Relaxed structures from a DFT study of an N dangling bond (backed by two Si) near the interface of Si4O5N2 on Si(001)

They can include metastable forms and reference structures, such as a clean host or a free molecule. Learned potentials proposed many of the starting structures, and made any amorphous part.

A periodic cell (H11N44O108Si308, charge -1), relaxed in HSE06:
471
Lattice="11.5491 11.5491 0 -11.5491 11.5491 0 -0.5436 -0.5228 28.8671" pbc="T T T"
O -0.637 7.298 0.131
O -0.634 18.828 0.162
O -11.159 11.351 0.338
O 0.387 11.355 0.338
O -8.249 11.317 0.358
O 3.3 11.322 0.356
Si -1.254 11.417 0.528
Si 10.297 11.42 0.523
Si -2.24 3.833 0.563
O 5.147 6.037 0.612
Si 4.943 11.248 0.63
Si -6.607 11.251 0.638
Si -2.252 15.376 0.569
O 5.149 17.579 0.62
Si 2.195 3.564 0.659
Si -6.974 7.539 0.682
Si 4.563 7.544 0.669
Si 2.196 15.113 0.665
Si -6.378 14.843 0.825
Si 5.182 14.84 0.827
Si -2.067 7.445 0.974
Si 2.264 7.586 1.031
Si -2.075 18.994 0.998
Si 2.276 19.133 1.046
Si 1.842 11.349 1.144
Si -9.706 11.355 1.147
Si -1.985 13.337 1.834
Si 9.567 13.341 1.829
O -5.998 8.073 1.87
O 5.54 8.074 1.864
Si 1.794 5.525 2.038
Si -1.992 9.566 1.969
Si 9.556 9.573 1.973
Si -6.087 16.79 2.046
Si 1.798 17.071 2.047
Si -6.068 13.016 2.138
Si 5.484 13.01 2.136
Si 5.47 16.784 2.054
Si -2.161 5.52 2.216
Si -9.703 13.384 2.248
Si 1.843 13.379 2.246
Si -2.168 17.061 2.224
Si -6.014 9.666 2.304
Si 5.531 9.664 2.298
Si 1.817 9.419 2.398
Si 1.817 20.973 2.4
Si -3.97 13.27 3.27
Si 7.583 13.27 3.267
Si -0.189 1.86 3.423
Si -4.147 5.601 3.417
Si -0.147 5.558 3.433
Si -3.928 9.648 3.397
Si 7.616 9.647 3.395
Si -0.191 13.41 3.425
Si -4.157 17.149 3.419
Si -0.149 17.105 3.437
Si 3.646 5.563 3.517
Si -0.211 9.452 3.527
Si 3.651 17.109 3.524
Si -0.212 21.002 3.529
Si -7.847 13.272 3.644
Si 3.703 13.274 3.64
Si -7.859 9.567 3.755
Si 3.689 9.569 3.753
Si -4.048 7.605 4.709
Si 7.499 7.605 4.709
Si -4.052 15.197 4.74
Si 7.501 15.197 4.738
Si -0.193 7.495 4.82
Si -0.185 11.447 4.791
Si 11.364 11.449 4.792
Si -3.966 11.482 4.822
Si 7.582 11.482 4.821
Si -0.194 19.044 4.821
Si -0.171 3.704 4.867
Si 3.698 7.514 4.883
Si -7.848 15.236 4.923
Si 3.702 15.233 4.927
Si -0.171 15.252 4.871
Si 3.699 19.063 4.886
Si -7.906 11.449 5.065
Si 3.643 11.45 5.062
Si -2.141 7.53 6.141
Si -2.143 19.079 6.141
Si -2.134 3.698 6.168
Si 1.748 3.683 6.242
Si 1.736 7.534 6.192
Si -5.905 7.554 6.19
Si 5.642 7.555 6.189
Si -5.888 11.425 6.227
Si -2.072 11.444 6.196
Si 5.66 11.426 6.226
Si 9.476 11.443 6.195
Si -5.904 15.222 6.221
Si -2.136 15.248 6.169
Si 1.748 15.232 6.244
Si 5.649 15.221 6.221
Si 1.736 19.081 6.193
Si -9.882 11.435 6.261
Si 1.667 11.435 6.259
Si -2.129 5.628 7.544
Si -2.103 9.478 7.511
Si 1.711 9.475 7.538
Si 9.445 9.478 7.511
Si -2.129 17.177 7.545
Si 1.71 21.024 7.539
Si 1.724 1.781 7.617
Si -5.899 5.626 7.557
Si 1.747 5.628 7.582
Si -5.928 9.481 7.556
Si 5.62 9.482 7.554
Si -5.922 13.316 7.597
Si -2.095 13.341 7.575
Si 1.724 13.329 7.618
Si 5.629 13.316 7.597
Si 9.454 13.341 7.575
Si -5.899 17.176 7.557
Si 1.747 17.177 7.584
Si -0.193 5.633 8.927
Si 3.7 5.634 8.918
Si -7.898 9.496 8.871
Si -4.007 9.49 8.912
Si -0.19 9.487 8.903
Si 3.651 9.497 8.871
Si 7.541 9.491 8.91
Si -7.868 13.302 8.922
Si -4.012 13.308 8.946
Si 3.681 13.302 8.922
Si 7.538 13.308 8.946
Si -0.194 17.182 8.927
Si 3.7 17.182 8.918
Si -0.191 21.036 8.903
Si -0.185 1.78 8.96
Si -4.013 5.631 8.951
Si -0.185 13.329 8.961
Si -4.014 17.18 8.951
Si -0.174 -0.161 10.312
Si -4.025 3.682 10.276
Si -0.172 3.698 10.293
Si -7.887 7.598 10.254
Si -4.015 7.583 10.281
Si -0.173 7.59 10.271
Si 3.662 7.598 10.253
Si 7.534 7.584 10.28
Si -7.887 11.381 10.285
Si -4.022 11.389 10.322
Si -0.173 11.388 10.312
Si 3.662 11.381 10.285
Si 7.527 11.389 10.322
Si -7.862 15.227 10.26
Si -4.024 15.231 10.275
Si -0.172 15.247 10.294
Si 3.687 15.226 10.261
Si -0.173 19.138 10.271
Si -2.109 3.647 11.614
Si 1.773 3.661 11.633
Si -2.084 7.61 11.626
Si -5.965 7.663 11.606
Si 5.585 7.664 11.605
Si -5.948 15.234 11.624
Si -2.109 15.195 11.614
Si 1.774 15.21 11.634
Si 5.601 15.234 11.626
Si -2.085 19.159 11.626
Si 1.748 7.562 11.65
Si -9.785 11.379 11.685
Si -5.981 11.389 11.662
Si -2.09 11.395 11.683
Si 1.765 11.379 11.685
Si 5.568 11.39 11.663
Si 9.458 11.395 11.683
Si 1.748 19.111 11.651
Si -2.062 5.617 12.835
Si -6.008 5.696 12.838
Si 5.541 5.697 12.836
Si -2.063 17.166 12.835
Si 1.758 5.591 12.957
Si -5.983 13.31 13.013
Si 5.568 13.311 13.016
Si 1.759 17.14 12.958
Si -2.102 1.764 13.052
Si 1.748 1.758 13.055
Si -9.746 9.463 13.078
Si -5.931 9.524 13.11
Si -2.099 9.495 13.075
Si 1.803 9.462 13.078
Si 5.618 9.525 13.111
Si 9.449 9.495 13.074
Si -2.102 13.313 13.052
Si 1.748 13.306 13.056
Si -4.03 5.778 14.027
Si -4.03 17.326 14.027
Si -0.209 5.442 14.244
Si -0.21 16.991 14.243
Si 3.7 5.676 14.296
Si 3.699 17.224 14.299
Si -0.182 1.713 14.436
Si -0.151 9.418 14.399
Si -4.066 13.277 14.375
Si -0.181 13.259 14.436
Si 7.485 13.279 14.378
Si -7.874 13.364 14.429
Si 3.675 13.363 14.431
Si -0.152 20.97 14.397
Si -7.835 9.459 14.523
Si 3.713 9.458 14.523
Si -3.991 9.625 14.514
Si 7.557 9.627 14.514
Si -4.214 3.868 15.276
Si -4.219 15.414 15.274
Si -0.123 7.361 15.53
Si -0.122 18.911 15.526
Si -4.011 7.541 15.578
Si -4.015 19.091 15.577
Si 3.606 3.814 15.731
Si 3.608 15.361 15.735
Si -0.266 3.619 15.828
Si -11.736 11.317 15.803
Si -0.186 11.315 15.805
Si -7.819 11.452 15.809
Si 3.73 11.45 15.81
Si -0.267 15.167 15.826
Si -7.803 7.468 15.865
Si 3.741 7.466 15.864
Si -3.933 11.54 16.053
Si 7.618 11.54 16.055
Si -2.482 3.867 16.748
Si -2.487 15.41 16.743
Si -2.062 7.073 16.778
Si -5.93 15.994 16.781
Si 5.622 15.996 16.782
Si -2.063 18.624 16.77
Si -5.755 6.797 16.942
Si 5.789 6.795 16.939
Si 1.694 6.875 16.924
Si 1.696 18.424 16.916
Si -9.805 11.737 17.015
Si 1.744 11.738 17.018
H -9.828 13.235 16.995
H 1.725 13.237 17.004
Si 1.703 4.37 17.057
Si 1.702 15.92 17.055
Si -5.98 11.515 17.309
Si 5.57 11.514 17.31
N -2.253 5.426 17.422
N -2.26 16.974 17.414
Si -1.874 11.511 17.472
Si 9.678 11.513 17.474
O -3.26 2.752 17.752
O -3.26 14.303 17.756
O 1.398 7.846 18.217
O -6.198 10.118 18.2
O 5.355 10.119 18.204
O 1.389 19.381 18.221
O -5.514 15.497 18.323
O 6.035 15.496 18.323
N -1.791 7.638 18.404
O -2.091 10.231 18.441
O 9.467 10.227 18.44
N -5.911 12.897 18.421
N 5.637 12.899 18.418
N -1.793 19.182 18.405
O -1.312 1.11 18.536
O 1.996 3.684 18.522
O -5.24 6.974 18.49
O 6.302 6.975 18.492
O -1.31 12.661 18.53
O 1.979 15.26 18.54
Si -4.658 14.144 18.593
Si 6.894 14.145 18.591
Si -1.843 6.015 18.963
Si -1.857 17.561 18.95
Si -2.169 8.941 19.414
Si -9.708 11.504 19.354
Si 1.843 11.495 19.356
Si -2.165 20.489 19.414
O -0.409 5.47 19.464
Si -7.125 9.948 19.547
O -0.426 17.004 19.464
O -8.131 8.672 19.557
O 3.421 8.673 19.562
Si 4.425 9.946 19.55
N -7.994 11.451 19.602
N 3.558 11.451 19.604
Si 1.814 8.366 19.687
Si 1.813 19.923 19.677
Si -7.019 12.876 19.79
Si 4.534 12.875 19.788
N 1.043 1.488 19.937
Si -4.403 7.062 19.886
N 1.043 13.038 19.937
Si -4.41 18.62 19.882
Si -0.681 1.318 20.041
Si 1.917 3.049 20.021
N -3.754 8.673 20.011
N 7.8 8.673 20.013
N -10.359 9.99 20.037
N 1.192 9.989 20.041
Si -0.681 12.862 20.034
Si 1.917 14.589 20.021
N -3.061 5.936 20.132
O -4.15 13.862 20.092
O 7.4 13.856 20.087
N -3.066 17.482 20.13
N -8.072 14.074 20.563
N 3.474 14.072 20.568
O 1.365 7.107 20.67
O -1.172 9.033 20.737
O 1.357 18.655 20.67
O -1.168 20.575 20.741
Si 0.438 5.709 20.848
O -6.141 9.716 20.802
O 5.413 9.715 20.805
O 7.554 11.249 20.828
O -4 11.25 20.816
Si 0.441 17.26 20.817
O -1.408 2.479 20.906
O 1.316 4.297 20.931
H -5.426 6.843 20.91
H 6.134 6.848 20.923
O -0.932 11.534 20.901
O 10.618 11.532 20.904
O -1.402 14.03 20.903
O 1.318 15.85 20.959
Si -4.539 9.745 21.072
Si 7.013 9.745 21.076
Si -0.092 10.184 21.175
Si -4.511 12.738 21.227
Si 7.044 12.742 21.231
Si -0.09 21.736 21.173
N -6.189 12.717 21.333
N 5.363 12.718 21.331
Si -2.538 17.201 21.738
Si -2.519 5.67 21.753
N -0.81 5.915 22.024
N -0.801 17.436 22.031
H -8.654 12.081 22.082
H 2.904 12.057 22.08
Si -7.676 13.172 22.073
Si 3.874 13.154 22.069
O -2.916 4.166 22.207
O -2.9 15.703 22.219
Si -2.299 2.685 22.272
Si -2.295 14.212 22.269
O -3.568 13.215 22.447
O 7.977 13.227 22.449
O -3.504 6.695 22.539
O -4.253 9.273 22.603
O 7.307 9.258 22.603
O -3.472 18.235 22.563
O -10.994 10.353 22.66
O 0.553 10.371 22.658
Si -4.341 7.819 23.319
Si 7.208 7.81 23.325
O -5.934 7.449 23.37
O 5.623 7.436 23.375
O -1.406 2.431 23.579
O -7.575 13.58 23.644
O 3.945 13.584 23.64
O -1.388 13.969 23.574
Si -0.535 6.192 23.745
H 1.241 16.281 23.736
Si -0.598 17.721 23.724
O -0.888 7.809 24
O -0.756 19.301 24.086
Si -10.542 10.888 24.155
Si 1.007 10.858 24.165
H -4.48 4.38 24.338
N 0.868 5.591 24.306
N 0.847 17.011 24.312
O -1.927 5.561 24.407
O -8.33 8.089 24.354
O 3.22 8.087 24.36
O -9.045 11.497 24.366
O 2.502 11.488 24.369
H -4.476 15.922 24.356
O -1.915 17.095 24.452
O 0.029 0.531 24.604
O 0.041 12.069 24.624
Si -6.846 7.519 24.701
Si 4.691 7.508 24.7
Si -1.065 1.661 24.948
N -3.75 7.751 24.922
Si -7.968 12.596 24.917
Si 3.576 12.583 24.913
N -3.734 19.297 24.926
Si -1.061 13.191 24.951
N 0.871 9.445 25.109
N 0.878 21.033 25.127
N -4.444 4.956 25.165
N -4.434 16.494 25.186
Si -3.159 6.09 25.292
Si -0.67 8.732 25.302
Si -3.174 17.642 25.318
O -6.944 6.034 25.382
O 4.623 6.027 25.381
O -6.65 11.803 25.43
O 4.907 11.815 25.423
Si -0.642 20.305 25.36
O -1.765 9.912 25.486
O 9.779 9.898 25.473
Si -9.36 8.496 25.556
Si 2.18 8.456 25.575
O -2.338 12.464 25.631
O 9.209 12.455 25.614
N -6.187 8.626 25.841
N 5.366 8.617 25.839
Si 1.329 5.569 25.878
O -0.537 2.739 26.005
Si -4.502 8.833 26.041
Si 7.043 8.831 26.047
N -4.286 10.556 26.049
N 7.264 10.553 26.045
O -0.528 14.308 25.982
Si 1.339 17.091 25.965
O -8.499 13.507 26.137
O 3.042 13.507 26.129
Si -5.807 5.151 26.168
Si -5.813 16.694 26.179
O 1.801 18.616 26.22
O 1.889 7.059 26.325
Si -2.654 11.01 26.275
Si 8.894 11.013 26.267
O 2.458 4.481 26.407
O 2.469 16.014 26.39
O 2.944 9.396 26.65
O -0.652 7.873 26.669
O -8.606 9.36 26.681
Si -5.635 11.465 26.663
Si 5.917 11.468 26.66
O -0.649 19.454 26.729
N -6.455 15.231 26.808
N 5.096 15.231 26.802
N -2.679 6.156 26.922
N -2.676 17.716 26.94
N 0.016 5.233 27.02
Si 3.404 14.841 27.011
Si -8.166 14.866 27
N -0.006 16.79 27.006
Si -7.107 9.099 27.193
Si 4.427 9.109 27.177
Si -0.386 3.612 27.348
O -5.091 12.846 27.314
O 6.465 12.849 27.307
Si -0.405 15.15 27.347
O -5.252 6.027 27.427
Si -1.076 6.484 27.392
O -5.246 17.578 27.433
Si -1.088 18.054 27.425
O -4.102 8.377 27.553
O 7.453 8.381 27.559
Si -3.91 6.791 27.925
N -6.466 10.538 27.898
N 5.082 10.545 27.889
O -2.342 11.024 27.873
O 9.218 11.012 27.862
Si -5.492 14.302 27.935
Si 6.068 14.304 27.933
Si -3.917 18.348 27.945
O 0.689 2.811 28.247
O 0.701 14.39 28.232
O -1.678 3.575 28.3
O -7.179 7.9 28.258
O 4.366 7.923 28.258
O -1.686 15.122 28.299
O -4.134 3.424 28.516
H 1.197 7.31 28.549
O -4.137 14.968 28.515
H 1.215 18.839 28.555
N -8.371 14.547 28.728
N 3.181 14.545 28.73
